Relaxed structures: amorphous Co65Zr20B15

A learned potential made each cell by melting and quenching, and DFT then relaxed it at 0 K.

A cell of the glass, with its volume free (15 B, 65 Co and 20 Zr atoms), relaxed in r2SCAN:
100
Lattice="10.6809 0 0 0 10.6809 0 0 0 10.6809" pbc="T T T"
B 0.816 7.371 0.02
Co 1.38 0.335 0.104
Zr 1.731 4.774 0.142
Zr 7.694 5.448 0.28
B 1.883 8.77 0.341
Co 4.26 8.21 0.74
Co 5.991 1.61 0.782
B 10.136 1.562 0.789
Co 10.086 6.253 0.798
Co 9.82 3.805 0.961
Co 3.977 5.823 0.957
Zr 8.165 10.41 1.25
Co 10.647 8.75 1.282
Zr 3.59 1.408 1.357
Co 1.158 2.452 1.361
Co 8.292 7.861 1.41
B 6.278 8.697 1.406
Co 7.516 3.077 1.717
Co 6.072 6.745 1.784
Co 1.896 7.167 1.77
Co 2.592 9.686 1.907
Co 0.064 0.215 2.206
Co 5.229 10.134 2.201
Zr 5.235 4.1 2.351
Co 0.66 4.814 2.533
Co 2.785 3.618 2.589
B 9.317 5.135 2.579
B 2.721 5.571 2.643
Co 10.326 6.989 3.048
B 9.343 8.838 2.978
Zr 9.8 2.578 3.161
Co 7.172 8.957 3.322
Zr 4.103 7.736 3.389
Zr 6.619 1.31 3.508
Co 1.713 1.617 3.478
Co 8.105 6.697 3.498
Co 7.698 4.29 3.593
Co 3.585 10.633 3.731
Zr 1.137 8.984 4.019
Co 9.003 10.616 3.97
Co 5.968 6.075 4.111
Co 3.912 2.264 4.199
Co 1.579 6.184 4.225
B 0.205 0.607 4.27
Co 3.767 4.972 4.534
Co 9.995 4.933 4.647
Co 1.619 3.838 4.671
Co 5.606 10.023 4.773
Co 5.732 3.818 4.954
B 2.597 7.272 5.413
Co 6.604 8.088 5.426
Co 1.927 0.406 5.493
Zr 9.155 8.338 5.538
Co 0.252 2.235 5.591
Co 3.463 9.052 5.587
B 4.004 0.431 5.672
Zr 8.248 2.587 5.805
Co 5.614 1.652 5.877
Co 10.152 0.077 6.028
Zr 7.749 5.621 6.052
Co 0.246 6.551 6.254
Co 7.683 10.597 6.35
Co 2.439 5.464 6.52
Zr 4.755 6.743 6.56
Zr 3.334 2.789 6.674
Co 5.759 4.101 7.192
Zr 0.132 4.1 7.351
Co 3.198 0.111 7.462
Zr 1.95 8.34 7.481
Zr 5.436 10.029 7.575
Co 7.375 8.182 7.773
Co 9.219 1.456 7.854
Co 6.631 1.943 7.889
B 10.143 7.836 7.862
Co 9.473 9.687 7.934
Zr 1.07 0.838 8.132
Co 7.844 4.052 8.228
Co 8.823 6.292 8.204
B 2.002 5.65 8.421
Co 6.424 6.08 8.604
Co 2.424 3.57 8.723
Co 3.944 5.561 8.725
Co 0.363 6.512 9.01
Co 4.728 7.945 8.974
Co 7.572 10.445 9.103
Co 3.887 1.347 9.36
B 5.951 1.079 9.538
Co 0.592 9.004 9.465
Co 9.691 4.655 9.556
Co 3.15 9.699 9.669
Co 0.169 2.547 9.814
Zr 5.153 3.658 9.757
Co 2.65 7.214 9.875
Co 9.107 8.138 9.892
Co 9.829 0.13 9.999
B 2.137 2.214 10.137
Zr 8.186 2.298 10.059
B 5.271 6.388 10.248
Co 6.718 8.085 10.202
Co 5.398 10.092 10.488

A cell of the glass, with its volume free (15 B, 65 Co and 20 Zr atoms), relaxed in r2SCAN:
100
Lattice="10.672 0 0 0 10.672 0 0 0 10.672" pbc="T T T"
B 6.319 6.237 0.015
Co 6.637 4.12 0.122
Zr 3.811 0.681 0.312
Zr 8.146 8.093 0.314
Co 8.979 0.16 0.482
B 4.911 5.14 0.542
Co 6.243 1.863 0.928
Co 3.2 8.758 0.946
Co 2.961 4.717 1.032
Co 8.599 5.323 1.007
Co 5.695 7.839 1.301
Co 10.35 7.12 1.446
Co 2.135 2.529 1.638
B 1.426 5.954 1.763
Co 1.573 0.151 1.912
Co 5.063 3.626 1.939
Co 6.458 5.736 2.047
Zr 10.227 2.398 2.086
Co 7.573 3.523 2.221
Co 8.078 1.185 2.274
B 1.339 4.196 2.426
Co 1.488 8.092 2.448
Zr 6.394 10.035 2.419
Co 10.204 5.185 2.615
Zr 3.845 6.493 2.557
Co 4.178 1.488 2.73
Co 8.298 7.419 2.872
Zr 9.762 9.839 2.907
Co 3.193 3.899 3.365
Zr 3.594 9.533 3.468
Co 6.316 2.144 3.635
Co 1.54 5.707 3.83
Co 6.196 7.424 3.86
Co 10.37 7.469 3.99
Zr 1.834 1.701 4.062
Co 5.557 4.505 4.056
B 5.123 0.687 4.337
Co 8.626 2.413 4.338
Zr 8.151 5.152 4.313
Co 0.044 3.763 4.395
Co 1.229 9.764 4.378
B 7.623 8.899 4.643
Co 7.855 0.265 4.742
Co 2.109 7.623 4.853
Co 4.301 2.556 4.963
Co 5.772 9.682 5.009
Co 3.815 5.573 5.091
Co 4.328 7.716 5.501
Co 3.522 0.317 5.616
Co 10.417 1.367 5.591
Co 2.169 4.163 5.567
Co 6.733 3.197 5.737
Co 8.232 7.248 5.668
B 6.337 7.947 5.842
B 1.414 0.186 6.055
Zr 9.993 9.284 6.122
Co 6.047 5.814 6.159
Zr 0.175 6.051 6.197
Co 5.894 1.073 6.343
B 0.426 3.249 6.311
Co 9.163 3.639 6.345
Co 2.043 2.054 6.626
Co 2.137 9.031 6.647
B 8.375 5.579 6.849
Co 7.437 9.469 6.845
Zr 8.376 1.289 7.21
Zr 4.32 3.673 7.227
B 2.566 0.274 7.429
Zr 4.688 9.514 7.432
Zr 3.173 6.654 7.665
Co 1.483 4.224 7.795
Co 7.222 4.204 7.767
Co 9.078 7.29 7.838
Co 0.591 0.152 8.014
Co 4.293 1.23 8.145
Co 10.62 2.401 8.175
Co 9.802 4.807 8.312
Zr 6.528 7.344 8.281
Co 0.867 8.083 8.35
B 0.999 5.995 8.717
Co 6.222 2.369 8.82
Co 9.183 9.398 8.762
Co 2.34 2.074 8.91
Co 5.446 5.091 9.054
Co 2.66 10.054 9.146
B 9.809 0.62 9.36
Co 2.958 4.742 9.386
Co 8.012 5.644 9.473
Zr 6.862 10.648 9.567
B 2.885 8.245 9.66
Co 10.103 6.835 9.797
Zr 8.619 2.749 10
Co 4.933 8.975 10.055
Co 4.181 6.745 10.244
Co 4.489 3.141 10.267
Co 0.731 1.423 10.477
B 2.523 3.002 10.541
Zr 0.477 4.402 10.593
Co 1.8 6.768 10.567
Zr 0.605 9.369 10.61

A cell of the glass, with its volume free (15 B, 65 Co and 20 Zr atoms), relaxed in r2SCAN:
100
Lattice="10.69 0 0 0 10.69 0 0 0 10.69" pbc="T T T"
B 6.052 0.82 0.199
Co 4.861 4.472 0.204
Co 8.373 1.873 0.257
Zr 3.215 2.439 0.288
B 1.058 3.759 0.442
B 4.225 6.692 0.392
Zr 1.688 10.253 0.382
Co 0.43 1.854 0.691
Co 7.222 4.312 0.79
Co 0.267 5.549 0.796
B 7.555 7.024 0.962
Co 5.801 8.005 1.017
Co 2.764 5.143 1.09
Co 7.012 10.194 1.239
Zr 9.948 7.919 1.253
Zr 4.487 10.288 1.677
Co 3.56 7.824 1.893
Zr 9.308 0.207 1.977
Zr 9.467 3.445 2.117
Zr 6.423 2.223 2.416
Co 1.453 3.613 2.411
Zr 5.59 5.743 2.427
Co 8.291 5.822 2.372
Co 7.821 8.354 2.499
Co 3.929 3.341 2.585
Co 2.647 1.312 2.652
Co 1.48 9.979 2.801
Co 0.172 5.493 3.053
Co 0.391 1.532 3.286
Zr 1.474 7.57 3.338
Co 2.99 5.365 3.48
Co 5.621 8.227 3.459
Co 6.77 10.447 3.714
B 3.906 7.151 3.792
Co 4.533 1.235 3.969
B 9.197 5.179 4.037
Co 9.419 7.219 4.022
Co 8.58 1.537 4.104
Co 7.672 3.892 4.302
Co 2.214 2.813 4.433
B 7.755 8.646 4.46
Co 7.278 6.457 4.589
Zr 10.211 9.682 4.556
Co 10.138 3.449 4.66
Zr 3.62 9.486 4.707
Zr 4.744 3.83 4.986
B 10.416 1.463 5.159
Co 1.755 0.658 5.251
Co 5.037 6.487 5.374
B 5.704 0.068 5.472
Co 6.539 1.942 5.519
Zr 1.189 5.061 5.51
Co 2.778 7.102 5.548
Co 6.146 8.718 5.774
Co 7.929 10.467 5.815
Co 0.255 7.368 5.858
Co 9.105 5.562 5.99
Co 4.112 1.161 6.214
Co 8.574 8.039 6.217
Co 8.839 2.319 6.337
Co 6.958 4.204 6.514
Co 1.702 9.138 6.508
Co 0.635 2.488 6.645
Co 2.726 3.001 6.679
Co 10.337 0.246 6.783
B 10.049 3.928 6.858
Co 3.395 5.171 7.002
Co 6.966 6.51 6.992
B 10.44 8.92 6.999
B 5.303 5.385 7.401
Co 6.137 0.416 7.469
B 8.305 0.674 7.518
Co 4.348 7.415 7.485
Co 4.348 9.706 7.572
Co 1.84 6.902 7.724
Co 6.923 8.823 7.932
Zr 2.226 0.593 8.09
Zr 4.766 2.924 8.099
Co 7.348 2.372 8.162
Co 8.726 4.532 8.17
Co 9.018 9.575 8.203
B 2.676 8.67 8.267
Zr 9.774 6.907 8.399
Zr 1.355 4.367 8.718
Zr 10.002 1.864 8.836
Co 0.726 9.098 8.814
Co 6.485 4.575 8.914
Co 3.821 5.709 9.247
Co 7.587 0.331 9.455
Zr 6.226 6.865 9.535
Co 4.403 0.639 9.628
B 8.006 3.533 9.794
Co 5.867 9.609 9.819
Co 3.887 8.572 9.957
Co 9.939 3.901 10.213
Co 6.128 2.571 10.252
Co 8.051 8.624 10.345
Co 9.889 10.279 10.259
Zr 1.831 7.144 10.351
Co 8.683 5.847 10.488

A cell of the glass, with its volume free (15 B, 65 Co and 20 Zr atoms), relaxed in r2SCAN:
100
Lattice="10.6954 0 0 0 10.6954 0 0 0 10.6954" pbc="T T T"
B 3.649 4.929 0.056
Zr 6.82 10.361 0.267
B 10.322 7.026 0.525
Co 4.95 8.564 0.457
Co 3.404 2.827 0.626
Zr 2.827 7.283 0.644
Zr 3.252 10.605 0.707
Zr 9.963 3.246 0.891
B 10.432 10.048 0.898
Co 6.753 6.955 0.971
Co 5.271 4.265 1.107
Co 8.858 5.753 1.296
Co 7.26 2.079 1.427
Co 0.925 0.918 1.453
Co 0.811 8.408 1.47
Co 0.688 5.599 1.592
Co 9.062 0.615 1.706
B 6.882 5.206 1.858
Co 5.078 1.646 2.018
Co 1.516 3.127 1.99
Co 3.017 5.012 1.995
Zr 8.828 8.365 2.012
B 6.328 8.651 1.989
Co 8.106 3.81 2.649
Co 4.681 9.822 2.648
Zr 4.823 6.934 2.897
Co 6.838 10.499 2.904
Co 2.72 0.979 3.06
Co 3.605 3.107 3.104
Co 0.385 10.122 3.172
Co 1.879 6.801 3.295
B 0.286 8.02 3.331
Co 2.609 9.04 3.269
Co 7.476 6.276 3.389
Co 7.408 1.773 3.826
Zr 10.56 2.072 3.794
Zr 5.797 4.075 3.884
Zr 9.816 5.32 3.864
Co 1.465 4.295 3.995
Co 6.948 8.509 4.035
Co 5.066 1.142 4.218
Co 3.349 5.309 4.511
Co 9.477 7.798 4.595
Zr 8.919 10.285 4.65
B 1.767 10.669 4.586
B 3.477 10.673 4.712
Co 4.826 9.24 4.878
Co 8.583 3.205 5.118
Co 1.089 8.7 5.106
Co 3.238 7.554 5.211
Co 5.718 6.761 5.298
B 7.782 6.807 5.296
Zr 2.756 2.338 5.601
Co 0.951 6.359 5.57
Co 6.599 10.619 5.681
Co 0.337 0.329 5.817
Co 7.354 4.908 5.894
B 7.833 1.498 5.962
Co 6.09 2.572 5.969
B 9.585 1.692 6.098
B 1.795 4.585 6.098
Co 0.084 3.472 6.255
Co 7.716 8.486 6.36
Co 4.498 0.644 6.542
Co 9.408 6.424 6.513
Co 2.571 9.938 6.559
Zr 4.179 5.194 6.838
Co 8.694 0.105 7.273
Co 2.177 7.533 7.312
Zr 4.962 8.521 7.262
B 4.59 2.773 7.354
Zr 10.391 8.72 7.381
Co 8.52 2.787 7.514
Co 6.913 6.546 7.512
Co 0.681 5.603 7.82
Co 6.327 4.114 7.869
Co 2.118 3.635 7.985
Co 8.77 4.968 8.051
Zr 0.174 1.161 8.153
Zr 6.468 1.232 8.194
Co 7.268 9.358 8.437
Zr 3.268 1.219 8.696
Co 10.457 3.52 8.874
Co 2.896 5.989 8.983
Co 2.855 8.838 9.115
Co 4.383 3.782 9.231
Co 4.873 10.06 9.318
Co 0.884 7.412 9.52
Zr 5.324 6.486 9.637
Zr 8.411 7.322 9.603
Co 9.151 10.053 9.8
Co 8.529 1.768 9.885
Co 10.222 5.462 10.002
Co 1.052 10.065 9.993
Zr 7.386 4.179 10.232
Co 1.4 2.117 10.268
Co 1.67 4.453 10.295
Co 5.481 1.929 10.449
B 10.309 8.63 10.527
B 10.283 0.86 10.608
